Relaxed structures: Fd-3m YPt2(110) on P-3m1 Mg3Nb6O11(11-20)

2 cells of YPt2(110) on 1 of Mg3Nb6O11(11-20), with [001] along [0001]; the film is strained by −2.5% and −3.2% in the plane and +2.7% along its normal. The learned potential PET-MAD placed the film on the substrate, for up to three pairs of terminations. DFT then relaxed up to 6 Å on each side of the interface, with the rest of the substrate held and the rest of the film rigid, and the same atoms of each slab alone.

The interface (24 Mg, 48 Nb, 88 O, 40 Pt and 20 Y atoms), relaxed in r2SCAN+rVV10:
220
Lattice="7.4452 0 0 0 10.4464 0 0 0 51.84" pbc="T T F"
O 3.658 7.537 6.706
O 6.108 5.948 6.929
Nb 2.503 5.977 6.941
O 1.209 4.414 6.99
Nb 4.928 4.416 7.016
Nb 4.832 6.92 8.16
O 1.42 1.797 8.336
O 6.13 3.493 8.324
Nb 2.464 3.58 8.299
Mg 7.411 5.221 8.345
O 1.257 6.822 8.308
O 6.076 8.611 8.413
O 3.76 0.022 8.494
Mg 7.008 1.827 8.598
Mg 0.495 8.549 8.58
Nb 4.828 4.425 9.693
Nb 2.607 6.022 9.703
O 6.141 6.022 9.701
Nb 2.61 0.809 9.836
O 1.292 4.392 9.755
O 3.736 7.825 9.802
O 3.705 2.615 9.851
O 1.282 9.648 9.928
Nb 4.866 9.627 9.854
O 6.185 0.785 9.957
O 1.264 1.629 11.34
Nb 4.85 1.601 11.347
O 6.044 3.484 11.311
O 3.733 5.238 11.322
Mg 6.85 6.945 11.322
O 1.388 6.967 11.301
Nb 2.601 8.847 11.344
Mg 0.564 3.468 11.379
O 6.181 8.809 11.359
Mg 0.005 10.434 11.37
Nb 2.581 0.807 12.732
O 6.161 0.816 12.747
O 1.284 9.631 12.747
Nb 4.864 9.64 12.732
O 3.723 2.612 12.842
O 3.723 7.835 12.842
O 1.284 4.408 12.937
O 6.161 6.039 12.937
Nb 4.864 4.416 12.952
Nb 2.581 6.03 12.952
O 3.723 0 14.35
O 1.393 1.741 14.35
Mg 6.878 1.741 14.35
Nb 2.581 3.61 14.35
O 6.161 3.592 14.35
Mg 0 5.223 14.35
Nb 4.864 6.837 14.35
O 1.284 6.854 14.35
Mg 0.567 8.705 14.35
O 6.053 8.705 14.35
Nb 4.864 4.416 15.747
Nb 2.581 6.03 15.747
O 1.284 4.408 15.762
O 6.161 6.039 15.762
O 3.723 2.612 15.858
O 3.723 7.835 15.858
Nb 2.581 0.807 15.968
O 6.161 0.816 15.953
O 1.284 9.631 15.953
Nb 4.864 9.64 15.968
Mg 0 0 17.366
O 1.284 1.631 17.366
Nb 4.864 1.614 17.366
Mg 0.567 3.482 17.366
O 6.053 3.482 17.366
O 3.723 5.223 17.366
O 1.393 6.964 17.366
Mg 6.878 6.964 17.366
Nb 2.581 8.833 17.366
O 6.161 8.815 17.366
Nb 2.581 0.807 18.763
O 6.161 0.816 18.778
O 1.284 9.631 18.778
Nb 4.864 9.64 18.763
O 3.723 2.612 18.873
O 3.723 7.835 18.873
O 1.284 4.408 18.969
Nb 4.864 4.416 18.984
Nb 2.581 6.03 18.984
O 6.161 6.039 18.969
O 3.723 0 20.381
O 1.393 1.741 20.381
Mg 6.878 1.741 20.381
Nb 2.581 3.61 20.381
O 6.161 3.592 20.381
Mg 0 5.223 20.381
Nb 4.864 6.837 20.381
O 1.284 6.854 20.381
Mg 0.567 8.705 20.381
O 6.053 8.705 20.381
O 1.284 4.408 21.794
Nb 4.864 4.416 21.779
Nb 2.581 6.03 21.779
O 6.161 6.039 21.794
O 3.723 2.612 21.889
O 3.723 7.835 21.889
Nb 2.581 0.807 21.999
O 6.161 0.816 21.984
O 1.284 9.631 21.984
Nb 4.864 9.64 21.999
Mg 0 0 23.397
O 1.284 1.631 23.397
Nb 4.864 1.614 23.397
Mg 0.567 3.482 23.397
O 6.053 3.482 23.397
O 3.723 5.223 23.397
O 1.393 6.964 23.397
Mg 6.878 6.964 23.397
Nb 2.581 8.833 23.397
O 6.161 8.815 23.397
Nb 2.581 0.807 24.794
O 6.161 0.816 24.809
O 1.284 9.631 24.809
Nb 4.864 9.64 24.794
O 3.723 2.612 24.904
O 3.723 7.835 24.904
O 1.284 4.408 25
Nb 4.864 4.416 25.015
Nb 2.581 6.03 25.015
O 6.161 6.039 25
O 1.41 1.703 26.429
Mg 6.881 1.766 26.395
Nb 2.579 3.612 26.42
O 6.172 3.6 26.362
Mg 0.001 5.221 26.434
Nb 4.872 6.832 26.427
O 1.27 6.856 26.407
Mg 0.573 8.7 26.427
O 6.041 8.708 26.411
O 3.712 10.412 26.408
Nb 4.868 4.401 27.835
Nb 2.599 6.044 27.811
O 6.175 0.742 27.917
O 3.72 2.568 27.863
O 1.3 4.398 27.864
O 6.172 6.036 27.866
Nb 2.581 0.762 28
O 3.711 7.832 27.993
O 1.361 9.595 28.04
Nb 4.864 9.598 28.028
O 6.106 3.239 29.127
Mg 0.027 0.005 29.306
O 1.327 1.573 29.342
O 3.737 5.161 29.307
O 6.241 8.842 29.3
Nb 4.939 1.641 29.362
Mg 0.541 3.382 29.458
O 1.484 6.98 29.524
Mg 6.918 6.981 29.512
Nb 2.648 8.861 29.618
O 3.675 2.322 30.625
O 6.202 0.816 30.749
O 1.2 9.747 30.818
Nb 5.064 9.485 30.884
Y 2.573 5.687 30.976
Nb 2.378 0.973 31.129
Pt 5.879 7.249 31.987
Pt 1.289 3.31 32.09
Pt 3.402 7.948 32.54
Y 6.534 1.637 32.762
Y 0.697 8.761 32.756
Pt 3.763 2.734 32.997
Pt 4.018 0.087 33.133
Y 7.202 5.223 33.055
Pt 4.208 5.423 33.214
Pt 1.671 1.061 33.896
Pt 2.019 6.422 34.337
Pt 5.509 8.795 34.394
Pt 5.526 3.661 34.621
Y 2.57 3.679 35.301
Y 2.759 8.97 35.536
Pt 0.051 10.222 35.565
Y 4.805 1.074 35.773
Pt 0.101 2.365 35.777
Y 4.817 6.338 35.794
Pt 0.118 7.622 35.752
Pt 0.076 5.021 35.885
Pt 2.043 1.03 36.989
Pt 5.745 8.928 37.132
Pt 5.764 3.644 37.234
Pt 1.983 6.321 37.161
Y 6.629 1.062 38.516
Pt 3.872 2.366 38.518
Y 1.109 3.671 38.518
Pt 3.868 4.977 38.514
Y 6.629 6.285 38.516
Pt 3.872 7.59 38.518
Y 1.109 8.894 38.518
Pt 3.868 10.2 38.514
Pt 5.771 3.678 39.818
Pt 5.771 8.902 39.818
Pt 2.066 1.062 39.964
Pt 2.066 6.285 39.964
Y 4.809 1.058 41.213
Pt 0.136 2.354 41.232
Pt 0.156 4.971 41.239
Y 4.809 6.281 41.213
Pt 0.136 7.577 41.232
Pt 0.156 10.194 41.239
Y 2.83 3.669 41.289
Y 2.83 8.892 41.289
Pt 5.668 3.674 42.508
Pt 5.668 8.897 42.508
Pt 1.623 1.066 43.035
Pt 1.623 6.29 43.035
Pt 3.778 2.355 43.794
Pt 3.774 4.992 43.794
Pt 3.778 7.578 43.794
Pt 3.774 10.215 43.794
Y 6.419 1.061 44.17
Y 1.178 3.672 44.241
Y 6.419 6.284 44.17
Y 1.178 8.896 44.241
Pt 6.015 3.672 45.139
Pt 6.015 8.895 45.139

The slab of P-3m1 Mg3Nb6O11(11-20) alone (24 Mg, 48 Nb and 88 O atoms), relaxed in r2SCAN+rVV10:
160
Lattice="7.4452 0 0 0 10.4464 0 0 0 38.4" pbc="T T F"
O 3.658 7.537 7.047
O 1.209 4.414 7.332
O 6.108 5.948 7.271
Nb 2.503 5.977 7.282
Nb 4.928 4.416 7.357
Nb 4.832 6.92 8.502
Nb 2.464 3.58 8.64
O 1.257 6.822 8.65
O 1.42 1.797 8.677
O 6.13 3.493 8.665
Mg 7.411 5.221 8.687
O 3.76 0.022 8.836
O 6.076 8.611 8.754
Mg 7.008 1.827 8.939
Mg 0.495 8.549 8.921
Nb 4.828 4.425 10.034
Nb 2.607 6.022 10.044
O 6.141 6.022 10.043
O 1.292 4.392 10.097
O 3.736 7.825 10.143
Nb 2.61 0.809 10.177
O 3.705 2.615 10.192
Nb 4.866 9.627 10.195
O 6.185 0.785 10.298
O 1.282 9.648 10.27
O 1.388 6.967 11.643
O 1.264 1.629 11.681
Nb 4.85 1.601 11.688
Mg 0.564 3.468 11.721
O 6.044 3.484 11.653
O 3.733 5.238 11.663
Mg 6.85 6.945 11.663
Nb 2.601 8.847 11.686
O 6.181 8.809 11.7
Mg 0.005 10.434 11.711
Nb 2.581 0.807 13.073
O 6.161 0.816 13.088
O 1.284 9.631 13.088
Nb 4.864 9.64 13.073
O 3.723 2.612 13.184
O 3.723 7.835 13.184
O 1.284 4.408 13.279
Nb 4.864 4.416 13.294
Nb 2.581 6.03 13.294
O 6.161 6.039 13.279
O 3.723 0 14.691
O 1.393 1.741 14.691
Mg 6.878 1.741 14.691
Nb 2.581 3.61 14.691
O 6.161 3.592 14.691
Mg 0 5.223 14.691
Nb 4.864 6.837 14.691
O 1.284 6.854 14.691
Mg 0.567 8.705 14.691
O 6.053 8.705 14.691
O 1.284 4.408 16.104
Nb 4.864 4.416 16.089
Nb 2.581 6.03 16.089
O 6.161 6.039 16.104
O 3.723 2.612 16.199
O 3.723 7.835 16.199
Nb 2.581 0.807 16.309
O 6.161 0.816 16.294
O 1.284 9.631 16.294
Nb 4.864 9.64 16.309
Mg 0 0 17.707
O 1.284 1.631 17.707
Nb 4.864 1.614 17.707
Mg 0.567 3.482 17.707
O 6.053 3.482 17.707
O 3.723 5.223 17.707
O 1.393 6.964 17.707
Mg 6.878 6.964 17.707
Nb 2.581 8.833 17.707
O 6.161 8.815 17.707
Nb 2.581 0.807 19.104
O 6.161 0.816 19.119
O 1.284 9.631 19.119
Nb 4.864 9.64 19.104
O 3.723 2.612 19.215
O 3.723 7.835 19.215
O 1.284 4.408 19.31
Nb 4.864 4.416 19.325
Nb 2.581 6.03 19.325
O 6.161 6.039 19.31
O 3.723 0 20.723
O 1.393 1.741 20.723
Mg 6.878 1.741 20.723
Nb 2.581 3.61 20.723
O 6.161 3.592 20.723
Mg 0 5.223 20.723
Nb 4.864 6.837 20.723
O 1.284 6.854 20.723
Mg 0.567 8.705 20.723
O 6.053 8.705 20.723
O 1.284 4.408 22.135
Nb 4.864 4.416 22.12
Nb 2.581 6.03 22.12
O 6.161 6.039 22.135
O 3.723 2.612 22.23
O 3.723 7.835 22.23
Nb 2.581 0.807 22.341
O 6.161 0.816 22.326
O 1.284 9.631 22.326
Nb 4.864 9.64 22.341
Mg 0 0 23.738
O 1.284 1.631 23.738
Nb 4.864 1.614 23.738
Mg 0.567 3.482 23.738
O 6.053 3.482 23.738
O 3.723 5.223 23.738
O 1.393 6.964 23.738
Mg 6.878 6.964 23.738
Nb 2.581 8.833 23.738
O 6.161 8.815 23.738
Nb 2.581 0.807 25.136
Nb 4.864 9.64 25.136
O 6.161 0.816 25.151
O 3.723 2.612 25.246
O 3.723 7.835 25.246
O 1.284 9.631 25.151
O 1.284 4.408 25.341
O 6.161 6.039 25.341
Nb 4.864 4.416 25.356
Nb 2.581 6.03 25.356
O 6.183 3.585 26.728
Mg 0.002 5.214 26.721
Nb 4.852 6.832 26.737
O 1.264 6.862 26.742
Mg 0.572 8.693 26.707
O 1.397 1.726 26.799
Mg 6.854 1.732 26.753
Nb 2.601 3.62 26.751
O 6.045 8.724 26.787
O 3.723 10.431 26.774
O 6.183 6.02 28.132
O 1.274 4.421 28.16
Nb 4.848 4.416 28.232
Nb 2.616 6.006 28.209
O 3.695 7.863 28.217
O 3.712 2.593 28.278
O 1.309 9.624 28.328
Nb 2.614 0.814 28.38
O 6.172 0.767 28.36
Nb 4.851 9.63 28.378
Mg 0.45 3.309 29.47
Mg 7.024 7.04 29.48
O 3.799 5.315 29.609
Mg 7.441 0.011 29.736
O 6.036 3.377 29.673
O 1.278 1.603 29.78
O 1.439 7.008 29.755
O 6.143 8.73 29.76
Nb 2.446 8.756 29.761
Nb 4.833 1.689 29.89
Nb 2.566 0.763 31.113
O 1.223 9.603 31.061
Nb 5.002 9.644 31.106
O 6.121 0.742 31.154
O 3.666 2.338 31.358

The strained slab of Fd-3m YPt2(110) alone (40 Pt and 20 Y atoms), relaxed in r2SCAN+rVV10:
60
Lattice="7.4452 0 0 0 10.4464 0 0 0 26.88" pbc="T T F"
Pt 5.96 3.746 6.827
Pt 5.961 8.969 6.825
Y 6.392 1.136 7.837
Y 1.121 3.75 7.766
Y 6.392 6.361 7.838
Y 1.125 8.973 7.751
Pt 3.74 2.435 8.148
Pt 3.742 7.658 8.144
Pt 3.749 5.067 8.156
Pt 3.751 10.291 8.153
Pt 1.589 1.133 8.854
Pt 1.589 6.363 8.854
Pt 5.638 3.747 9.44
Pt 5.638 8.97 9.44
Pt 0.06 2.307 10.692
Y 2.845 3.694 10.7
Pt 0.242 4.929 10.673
Pt 0.059 7.529 10.695
Y 2.842 8.917 10.695
Pt 0.24 10.152 10.676
Y 4.8 1.095 10.784
Y 4.8 6.319 10.784
Pt 2.043 1.128 12.028
Pt 2.043 6.352 12.029
Pt 5.783 3.75 12.111
Pt 5.781 8.973 12.111
Y 6.643 1.124 13.474
Pt 3.887 2.429 13.475
Y 1.123 3.733 13.475
Pt 3.882 5.039 13.471
Y 6.643 6.348 13.474
Pt 3.887 7.652 13.475
Y 1.123 8.956 13.475
Pt 3.882 10.262 13.471
Pt 5.785 3.74 14.775
Pt 5.785 8.964 14.775
Pt 2.08 1.124 14.921
Pt 2.08 6.348 14.921
Y 4.823 1.12 16.17
Pt 0.15 2.416 16.189
Y 2.845 3.731 16.246
Pt 0.17 5.033 16.196
Y 4.823 6.343 16.17
Pt 0.15 7.64 16.189
Y 2.845 8.954 16.246
Pt 0.17 10.256 16.196
Pt 5.682 3.736 17.465
Pt 5.682 8.959 17.465
Pt 1.637 1.128 17.992
Pt 1.637 6.352 17.992
Pt 3.792 2.417 18.751
Pt 3.789 5.054 18.751
Pt 3.792 7.641 18.751
Pt 3.789 10.277 18.751
Y 6.433 1.123 19.127
Y 6.433 6.346 19.127
Y 1.192 3.735 19.198
Y 1.192 8.958 19.198
Pt 6.029 3.734 20.096
Pt 6.029 8.957 20.096

The interface (24 Mg, 48 Nb, 88 O, 40 Pt and 20 Y atoms), relaxed in r2SCAN+rVV10:
220
Lattice="7.4452 0 0 0 10.4464 0 0 0 51.2" pbc="T T F"
O 3.658 7.537 6.539
O 1.209 4.414 6.823
Nb 4.928 4.416 6.849
O 6.108 5.948 6.763
Nb 2.503 5.977 6.774
Nb 4.832 6.92 7.993
Nb 2.464 3.58 8.132
O 1.257 6.822 8.141
O 1.42 1.797 8.169
O 6.13 3.493 8.157
Mg 7.411 5.221 8.179
O 6.076 8.611 8.246
O 3.76 0.022 8.327
Mg 7.008 1.827 8.431
Mg 0.495 8.549 8.413
Nb 4.828 4.425 9.526
Nb 2.607 6.022 9.536
O 6.141 6.022 9.535
O 1.292 4.392 9.588
O 3.736 7.825 9.635
Nb 2.61 0.809 9.669
O 3.705 2.615 9.684
Nb 4.866 9.627 9.687
O 6.185 0.785 9.79
O 1.282 9.648 9.761
O 6.044 3.484 11.144
O 1.388 6.967 11.134
O 1.264 1.629 11.173
Nb 4.85 1.601 11.18
Mg 0.564 3.468 11.212
O 3.733 5.238 11.155
Mg 6.85 6.945 11.155
Nb 2.601 8.847 11.177
O 6.181 8.809 11.192
Mg 0.005 10.434 11.203
Nb 2.581 0.807 12.565
O 6.161 0.816 12.58
O 1.284 9.631 12.58
Nb 4.864 9.64 12.565
O 3.723 2.612 12.675
O 3.723 7.835 12.675
O 1.284 4.408 12.77
Nb 4.864 4.416 12.785
Nb 2.581 6.03 12.785
O 6.161 6.039 12.77
O 3.723 0 14.183
O 1.393 1.741 14.183
Mg 6.878 1.741 14.183
Nb 2.581 3.61 14.183
O 6.161 3.592 14.183
Mg 0 5.223 14.183
Nb 4.864 6.837 14.183
O 1.284 6.854 14.183
Mg 0.567 8.705 14.183
O 6.053 8.705 14.183
O 1.284 4.408 15.595
Nb 4.864 4.416 15.58
Nb 2.581 6.03 15.58
O 6.161 6.039 15.595
O 3.723 2.612 15.691
O 3.723 7.835 15.691
Nb 2.581 0.807 15.801
O 6.161 0.816 15.786
O 1.284 9.631 15.786
Nb 4.864 9.64 15.801
Mg 0 0 17.198
O 1.284 1.631 17.198
Nb 4.864 1.614 17.198
Mg 0.567 3.482 17.198
O 6.053 3.482 17.198
O 3.723 5.223 17.198
O 1.393 6.964 17.198
Mg 6.878 6.964 17.198
Nb 2.581 8.833 17.198
O 6.161 8.815 17.198
Nb 2.581 0.807 18.596
O 6.161 0.816 18.611
O 1.284 9.631 18.611
Nb 4.864 9.64 18.596
O 3.723 2.612 18.706
O 3.723 7.835 18.706
O 1.284 4.408 18.802
Nb 4.864 4.416 18.817
Nb 2.581 6.03 18.817
O 6.161 6.039 18.802
O 3.723 0 20.214
O 1.393 1.741 20.214
Mg 6.878 1.741 20.214
Nb 2.581 3.61 20.214
O 6.161 3.592 20.214
Mg 0 5.223 20.214
Nb 4.864 6.837 20.214
O 1.284 6.854 20.214
Mg 0.567 8.705 20.214
O 6.053 8.705 20.214
O 1.284 4.408 21.627
Nb 4.864 4.416 21.612
Nb 2.581 6.03 21.612
O 6.161 6.039 21.627
O 3.723 2.612 21.722
O 3.723 7.835 21.722
Nb 2.581 0.807 21.832
O 6.161 0.816 21.817
O 1.284 9.631 21.817
Nb 4.864 9.64 21.832
Mg 0 0 23.23
O 1.284 1.631 23.23
Nb 4.864 1.614 23.23
Mg 0.567 3.482 23.23
O 6.053 3.482 23.23
O 3.723 5.223 23.23
O 1.393 6.964 23.23
Mg 6.878 6.964 23.23
Nb 2.581 8.833 23.23
O 6.161 8.815 23.23
Nb 2.581 0.807 24.627
O 6.161 0.816 24.642
O 1.284 9.631 24.642
Nb 4.864 9.64 24.627
O 3.723 2.612 24.738
O 3.723 7.835 24.738
O 1.284 4.408 24.833
Nb 4.864 4.416 24.848
Nb 2.581 6.03 24.848
O 6.161 6.039 24.833
O 1.416 1.742 26.225
Mg 6.883 1.76 26.234
O 6.189 3.61 26.212
Nb 4.866 6.822 26.241
Mg 0.561 8.662 26.24
O 6.035 8.691 26.243
O 3.717 10.403 26.217
Nb 2.581 3.618 26.255
Mg 0.007 5.24 26.305
O 1.31 6.835 26.279
O 3.738 2.552 27.642
O 1.324 4.4 27.729
Nb 4.888 4.373 27.666
Nb 2.631 5.993 27.697
O 6.127 6.05 27.697
Nb 2.573 0.749 27.801
O 6.119 0.772 27.759
O 3.75 7.793 27.814
O 1.327 9.569 27.809
Nb 4.844 9.613 27.846
O 1.263 1.582 29.079
O 6.059 3.38 29.098
Mg 7.405 10.429 29.094
Nb 4.845 1.657 29.228
O 3.916 5.313 29.206
Mg 0.523 3.401 29.323
Nb 2.613 8.799 29.345
O 6.081 8.843 29.262
Mg 5.641 6.863 29.535
O 3.596 2.678 30.39
O 6.183 0.841 30.532
O 1.152 9.719 30.481
Nb 2.485 0.928 30.616
Nb 4.824 9.651 30.702
O 7.028 6.699 30.928
Y 3.428 4.717 31.3
Pt 3.473 7.557 31.677
Pt 1.257 3.067 32.007
Y 0.525 8.348 32.01
Y 7.14 5.195 32.371
Y 6.503 1.476 32.578
Pt 3.729 2.138 32.849
Pt 3.164 9.949 32.867
Pt 5.54 9.145 33.421
Pt 1.937 6.435 33.779
Pt 5.147 3.982 33.893
Pt 1.52 1.179 33.989
Y 4.607 6.583 34.728
Y 2.322 3.867 34.941
Pt 7.213 7.75 34.98
Y 4.327 1.137 35.317
Pt 7.035 2.536 35.33
Pt 7.131 5.155 35.306
Y 2.3 8.963 35.312
Pt 7.041 10.345 35.286
Pt 5.201 8.915 36.517
Pt 5.204 3.866 36.641
Pt 1.426 1.195 36.69
Pt 1.472 6.47 36.661
Y 6.109 1.206 37.986
Pt 3.352 2.51 37.987
Y 0.588 3.815 37.988
Pt 3.348 5.121 37.983
Y 6.109 6.43 37.986
Pt 3.352 7.734 37.987
Y 0.588 9.038 37.988
Pt 3.348 10.344 37.983
Pt 1.49 1.206 39.372
Pt 5.21 3.821 39.372
Pt 1.49 6.429 39.372
Pt 5.21 9.044 39.372
Y 4.322 1.205 40.747
Y 2.377 3.818 40.745
Y 4.322 6.428 40.747
Y 2.377 9.041 40.745
Pt 7.073 2.514 40.755
Pt 7.073 5.126 40.758
Pt 7.073 7.737 40.755
Pt 7.073 10.35 40.758
Pt 1.546 1.207 42.06
Pt 5.154 3.817 42.056
Pt 1.546 6.43 42.06
Pt 5.154 9.04 42.056
Pt 3.355 2.508 43.479
Pt 3.347 5.119 43.479
Pt 3.355 7.731 43.479
Pt 3.347 10.342 43.479
Y 5.998 1.202 43.684
Y 0.702 3.814 43.685
Y 5.998 6.425 43.684
Y 0.702 9.037 43.685
Pt 1.151 1.206 44.708
Pt 5.546 3.815 44.703
Pt 1.151 6.429 44.708
Pt 5.546 9.039 44.703

The strained slab of Fd-3m YPt2(110) alone (40 Pt and 20 Y atoms), relaxed in r2SCAN+rVV10:
60
Lattice="7.4452 0 0 0 10.4464 0 0 0 25.92" pbc="T T F"
Y 3.068 4.972 6.545
Y 1.338 8.963 6.819
Y 6.331 1.453 7.209
Y 6.608 6.065 7.29
Pt 3.419 2.336 7.414
Pt 3.991 7.485 7.408
Pt 0.777 3.671 7.489
Pt 3.833 10.153 7.522
Pt 6.184 8.943 7.654
Pt 1.524 0.859 8.441
Pt 5.117 3.962 8.517
Pt 1.726 6.485 8.55
Pt 7.035 2.387 9.814
Y 2.366 3.692 9.807
Pt 7.194 4.995 9.909
Pt 7.04 7.628 9.889
Pt 7.021 10.214 9.908
Y 4.367 1.104 9.973
Y 4.396 6.345 9.951
Y 2.395 8.962 9.964
Pt 1.441 1.159 11.306
Pt 5.297 3.746 11.327
Pt 1.475 6.359 11.345
Pt 5.228 8.95 11.303
Y 6.125 1.132 12.671
Pt 3.368 2.436 12.672
Y 0.604 3.741 12.672
Pt 3.364 5.047 12.668
Y 6.125 6.355 12.671
Pt 3.368 7.659 12.672
Y 0.604 8.964 12.672
Pt 3.364 10.27 12.668
Pt 1.506 1.131 14.057
Pt 5.226 3.746 14.057
Pt 1.506 6.354 14.057
Pt 5.226 8.97 14.057
Y 4.338 1.131 15.432
Pt 7.089 2.439 15.439
Y 2.393 3.744 15.429
Pt 7.089 5.052 15.442
Y 4.338 6.354 15.432
Pt 7.089 7.662 15.439
Y 2.393 8.967 15.429
Pt 7.089 10.275 15.442
Pt 1.562 1.132 16.744
Pt 5.17 3.743 16.74
Pt 1.562 6.355 16.744
Pt 5.17 8.966 16.74
Pt 3.371 2.433 18.164
Pt 3.363 5.045 18.163
Pt 3.371 7.657 18.164
Pt 3.363 10.268 18.163
Y 6.014 1.128 18.369
Y 0.718 3.74 18.369
Y 6.014 6.351 18.369
Y 0.718 8.963 18.369
Pt 1.167 1.131 19.392
Pt 5.562 3.741 19.388
Pt 1.167 6.355 19.392
Pt 5.562 8.964 19.388

The interface (24 Mg, 48 Nb, 88 O, 40 Pt and 20 Y atoms), relaxed in r2SCAN+rVV10:
220
Lattice="7.4452 0 0 0 10.4464 0 0 0 51.2" pbc="T T F"
O 3.36 2.787 6.633
O 1.519 9.88 6.666
O 5.851 6.064 6.856
Nb 2.561 0.895 7.061
Nb 4.476 4.547 7.066
O 1.063 1.83 8.045
Mg 0.649 8.715 8.034
O 6.064 3.672 8.068
Mg 7.358 5.335 8.149
O 3.892 0.141 8.226
O 1.22 6.824 8.163
Mg 6.628 1.854 8.312
O 6.133 8.717 8.285
Nb 5.04 6.979 8.379
Nb 2.539 3.366 8.465
Nb 2.537 6.091 9.385
O 1.142 4.41 9.475
O 3.629 7.898 9.598
Nb 4.819 4.478 9.675
O 6.176 6.076 9.693
Nb 2.508 0.838 9.773
O 6.153 0.839 9.846
Nb 4.882 9.645 9.781
O 1.285 9.654 9.773
O 3.724 2.655 9.873
O 1.466 6.941 11.15
O 1.283 1.658 11.212
Mg 0.563 3.521 11.223
O 6.056 3.477 11.21
O 3.673 5.275 11.213
O 6.172 8.821 11.229
Nb 2.594 8.85 11.207
Mg 0.002 10.436 11.226
Nb 4.865 1.597 11.285
Mg 6.956 7.014 11.279
Nb 2.581 0.807 12.623
O 6.161 0.816 12.638
O 1.284 9.631 12.638
Nb 4.864 9.64 12.623
O 3.723 2.612 12.733
O 3.723 7.835 12.733
O 1.284 4.408 12.829
Nb 4.864 4.416 12.844
Nb 2.581 6.03 12.844
O 6.161 6.039 12.829
O 3.723 0 14.241
O 1.393 1.741 14.241
Mg 6.878 1.741 14.241
Nb 2.581 3.61 14.241
O 6.161 3.592 14.241
Mg 0 5.223 14.241
Nb 4.864 6.837 14.241
O 1.284 6.854 14.241
Mg 0.567 8.705 14.241
O 6.053 8.705 14.241
Nb 4.864 4.416 15.639
Nb 2.581 6.03 15.639
O 3.723 2.612 15.749
O 1.284 4.408 15.654
O 6.161 6.039 15.654
O 3.723 7.835 15.749
O 6.161 0.816 15.844
O 1.284 9.631 15.844
Nb 2.581 0.807 15.859
Nb 4.864 9.64 15.859
Mg 0 0 17.257
O 1.284 1.631 17.257
Nb 4.864 1.614 17.257
Mg 0.567 3.482 17.257
O 6.053 3.482 17.257
O 3.723 5.223 17.257
O 1.393 6.964 17.257
Mg 6.878 6.964 17.257
Nb 2.581 8.833 17.257
O 6.161 8.815 17.257
Nb 2.581 0.807 18.654
O 6.161 0.816 18.669
O 1.284 9.631 18.669
Nb 4.864 9.64 18.654
O 3.723 2.612 18.765
O 3.723 7.835 18.765
O 1.284 4.408 18.86
Nb 4.864 4.416 18.875
Nb 2.581 6.03 18.875
O 6.161 6.039 18.86
O 3.723 0 20.273
O 1.393 1.741 20.273
Mg 6.878 1.741 20.273
Nb 2.581 3.61 20.273
O 6.161 3.592 20.273
Mg 0 5.223 20.273
Nb 4.864 6.837 20.273
O 1.284 6.854 20.273
Mg 0.567 8.705 20.273
O 6.053 8.705 20.273
O 1.284 4.408 21.685
Nb 4.864 4.416 21.67
Nb 2.581 6.03 21.67
O 6.161 6.039 21.685
O 3.723 2.612 21.78
O 3.723 7.835 21.78
Nb 2.581 0.807 21.891
O 6.161 0.816 21.876
O 1.284 9.631 21.876
Nb 4.864 9.64 21.891
Mg 0 0 23.288
O 1.284 1.631 23.288
Nb 4.864 1.614 23.288
Mg 0.567 3.482 23.288
O 6.053 3.482 23.288
O 3.723 5.223 23.288
O 1.393 6.964 23.288
Mg 6.878 6.964 23.288
Nb 2.581 8.833 23.288
O 6.161 8.815 23.288
Nb 2.581 0.807 24.686
O 6.161 0.816 24.701
O 1.284 9.631 24.701
Nb 4.864 9.64 24.686
O 3.723 2.612 24.796
O 3.723 7.835 24.796
O 1.284 4.408 24.891
Nb 4.864 4.416 24.906
Nb 2.581 6.03 24.906
O 6.161 6.039 24.891
O 3.672 0.033 26.342
O 1.41 1.711 26.254
Nb 2.573 3.605 26.309
O 6.152 3.593 26.32
Mg 7.434 5.226 26.27
Nb 4.87 6.832 26.306
O 1.265 6.876 26.278
Mg 0.579 8.735 26.304
O 6.043 8.729 26.285
Mg 6.856 1.738 26.358
O 1.265 4.473 27.666
O 6.174 5.998 27.744
Nb 2.592 6.067 27.664
Nb 4.822 4.37 27.761
O 3.718 7.827 27.769
O 6.008 0.848 27.927
O 3.639 2.62 27.886
O 1.336 9.589 27.936
Nb 4.819 9.66 27.888
Nb 2.447 0.874 28.009
O 1.02 1.818 28.892
O 6.277 8.848 29.014
Mg 0.271 3.556 29.082
Mg 7.046 7.089 29.105
Mg 0.04 0.118 29.201
O 5.827 3.292 29.257
O 3.712 5.233 29.265
O 1.515 6.998 29.354
Nb 2.727 8.842 29.433
Nb 4.709 1.554 29.489
O 6.155 0.598 30.592
O 0.778 4.616 30.717
Nb 2.561 5.819 30.713
Nb 5.374 9.107 30.81
Pt 2.43 0.304 31.009
O 6.739 7.462 31.041
Pt 3.63 7.708 31.977
Y 6.674 5.569 32.115
Pt 4.13 1.982 32.16
Y 1.577 3.118 32.162
Y 0.889 8.493 32.302
Y 6.848 0.886 32.578
Pt 3.943 4.588 32.571
Pt 1.947 6.086 33.46
Pt 5.563 8.851 33.604
Pt 2.328 0.612 33.664
Pt 5.86 3.243 33.746
Pt 0.144 7.339 34.94
Pt 0.479 2.138 35.026
Pt 0.218 4.737 34.978
Y 4.98 6.079 35.008
Y 2.935 8.543 35.004
Pt 0.229 9.952 35.016
Y 4.883 0.762 35.177
Y 3.046 3.484 35.156
Pt 2.103 6.026 36.385
Pt 2.118 0.707 36.472
Pt 5.952 3.348 36.471
Pt 5.868 8.617 36.465
Y 6.755 0.762 37.809
Pt 3.998 2.066 37.81
Y 1.234 3.371 37.81
Pt 3.993 4.677 37.806
Y 6.755 5.985 37.809
Pt 3.998 7.289 37.81
Y 1.234 8.594 37.81
Pt 3.993 9.9 37.806
Pt 2.136 0.761 39.195
Pt 5.855 3.377 39.195
Pt 2.136 5.984 39.195
Pt 5.855 8.6 39.195
Y 4.968 0.761 40.57
Pt 0.274 2.07 40.578
Y 3.023 3.374 40.568
Pt 0.273 4.682 40.58
Y 4.968 5.984 40.57
Pt 0.274 7.293 40.578
Y 3.023 8.597 40.568
Pt 0.273 9.905 40.58
Pt 2.192 0.762 41.883
Pt 5.799 3.373 41.879
Pt 2.192 5.986 41.883
Pt 5.799 8.596 41.879
Pt 4.001 2.064 43.302
Pt 3.993 4.675 43.302
Pt 4.001 7.287 43.302
Pt 3.993 9.898 43.302
Y 6.644 0.758 43.507
Y 1.348 3.37 43.508
Y 6.644 5.981 43.507
Y 1.348 8.593 43.508
Pt 1.797 0.762 44.531
Pt 6.192 3.371 44.526
Pt 1.797 5.985 44.531
Pt 6.192 8.594 44.526
